Relaxed surfaces of Sn2Li2HgF12 (Cmm2)

Miller indices refer to the conventional cell with roughly a = 7.0 Å, b = 6.7 Å, c = 9.5 Å. A slab's termination, or an adsorbate's site, needn't be the most stable one. Unless it was free, the lattice is the bulk crystal's, which may come from another functional.

A (001) slab (48 F, 4 Hg, 8 Li and 8 Sn atoms), relaxed in r2SCAN+rVV10 with the first 40 atoms held:
68
Lattice="6.9093 0 0 0 6.9525 0 0 0 32.8009" pbc="T T F"
F 0 1.21 11.717
F 3.455 2.267 11.717
F 3.455 4.686 11.717
F 0 5.743 11.717
Hg 3.455 0 11.815
Hg 0 3.476 11.815
Li 0 0 13.591
Li 3.455 3.476 13.591
F 2.09 0 13.671
F 4.82 0 13.671
F 1.365 3.476 13.671
F 5.544 3.476 13.671
F 0 1.493 14.941
F 3.455 1.983 14.941
F 3.455 4.969 14.941
F 0 5.459 14.941
Sn 3.455 0 15.205
Sn 0 3.476 15.205
Li 0 0 16.395
F 1.956 0 16.406
F 4.953 0 16.406
F 1.498 3.476 16.406
Li 3.455 3.476 16.395
F 5.411 3.476 16.406
F 0 1.352 17.959
F 3.455 2.124 17.959
F 3.455 4.829 17.959
F 0 5.6 17.959
Sn 0 0 19.331
Sn 3.455 3.476 19.331
F 1.96 0 19.428
F 4.949 0 19.428
F 1.495 3.476 19.428
F 5.415 3.476 19.428
F 0 1.21 20.972
F 3.455 2.267 20.972
F 3.455 4.686 20.972
F 0 5.743 20.972
Hg 3.455 0 21.07
Hg 0 3.476 21.07
Li 2.147 6.089 8.391
F 0.309 5.733 8.628
F 3.373 4.838 8.685
F 3.494 1.938 8.936
F 6.81 1.54 8.975
Sn 6.837 0.009 10.102
Sn 3.474 3.466 10.082
F 1.514 3.6 10.146
F 5.418 3.696 10.124
F 4.904 6.676 10.087
F 1.946 6.928 10.099
Li 3.456 3.475 22.832
F 2.136 0 22.942
F 4.774 6.952 22.942
F 1.362 3.474 22.974
F 5.544 3.473 22.975
F 3.454 2.012 24.297
F 3.453 4.937 24.295
F 6.908 1.545 24.396
F 6.908 5.406 24.392
Sn 3.455 6.951 24.431
Sn 6.907 3.476 24.504
Li 0.001 6.951 25.318
Li 3.453 3.475 25.533
F 2 6.949 25.725
F 4.909 6.95 25.726
F 1.498 3.476 25.773
F 5.407 3.478 25.773

A (010) slab (36 F, 3 Hg, 6 Li and 6 Sn atoms), relaxed in r2SCAN+rVV10:
51
Lattice="6.9525 0 0 0 9.2552 0 0 0 25.1094" pbc="T T F"
F 0 0.235 6.918
F 3.476 6.07 7.708
F 3.476 3.267 7.859
Sn 0 9.15 8.785
F 1.324 7.73 8.859
F 5.628 7.73 8.859
Hg 3.476 1.417 9.023
F 1.249 1.504 9.039
F 5.703 1.504 9.039
F 1.451 4.645 9.143
F 5.502 4.645 9.143
Sn 3.476 4.841 9.145
Li 0 3.308 9.323
Li 0 6.175 9.269
F 3.476 3.326 10.513
F 3.476 6.064 10.649
F 3.476 9.136 10.565
F 0 9.144 10.78
F 0 6.038 11.117
F 0 3.205 11.235
Hg 0 1.193 12.555
F 2.253 1.409 12.555
F 4.7 1.409 12.555
Li 3.476 3.274 12.555
F 1.981 4.587 12.555
F 4.971 4.587 12.555
Sn 0 4.754 12.555
Li 3.476 6.05 12.555
F 2.09 7.73 12.555
F 4.863 7.73 12.555
Sn 3.476 9.056 12.555
F 0 3.205 13.875
F 0 6.038 13.993
F 0 9.144 14.329
F 3.476 6.064 14.461
F 3.476 9.136 14.544
F 3.476 3.326 14.597
Li 0 3.308 15.786
Li 0 6.175 15.84
F 1.451 4.645 15.966
F 5.502 4.645 15.966
Sn 3.476 4.841 15.965
Hg 3.476 1.417 16.086
F 1.249 1.504 16.071
F 5.703 1.504 16.071
F 1.324 7.73 16.251
F 5.628 7.73 16.251
Sn 0 9.15 16.324
F 3.476 3.267 17.25
F 3.476 6.07 17.401
F 0 0.235 18.192

A (110) slab (36 F, 3 Hg, 6 Li and 6 Sn atoms), relaxed in r2SCAN+rVV10 with the first 23 atoms held:
51
Lattice="4.9009 0 0 0 9.2552 0 0 0 29.3203" pbc="T T F"
F 3.367 3.372 11.949
F 3.461 6.107 12.044
F 3.458 9.129 12.041
F 0.998 4.642 12.379
F 0.898 7.66 12.478
F 0.797 1.418 12.578
Li 4.84 3.292 13.431
Li 4.84 6.096 13.431
Sn 4.84 9.032 13.431
F 3.982 1.418 14.284
F 3.881 7.66 14.384
F 3.781 4.642 14.484
F 1.318 6.107 14.819
F 1.321 9.129 14.821
F 1.412 3.372 14.913
Hg 2.374 1.516 15.882
Sn 2.374 4.906 15.882
F 3.336 3.372 16.85
F 3.43 6.107 16.944
F 3.428 9.129 16.942
F 0.967 4.642 17.279
F 0.868 7.66 17.379
F 0.766 1.418 17.479
F 3.359 0.681 6.576
F 0.545 8.162 7.637
F 0.791 1.974 7.782
Sn 4.443 0.504 8.114
Li 4.885 3.47 8.834
F 3.053 8.75 9.144
F 3.615 2.065 9.157
Li 1.5 7.764 9.179
F 3.731 4.746 9.558
F 0.564 0.184 9.875
F 1.405 6.162 9.982
F 1.366 3.389 10.103
Hg 2.308 1.347 10.831
Sn 2.42 4.862 11.018
Li 4.878 3.248 18.092
Li 4.87 6.039 18.399
Sn 4.799 9.027 18.352
F 3.772 1.285 19.177
F 3.933 4.426 19.349
F 3.958 7.581 19.317
F 1.513 3.148 19.385
F 1.41 5.876 19.709
F 1.077 0.156 19.961
Sn 2.401 4.486 20.626
Hg 0.263 1.942 20.968
F 3.158 2.774 21.474
F 0.855 3.898 21.806
F 3.226 5.597 21.915
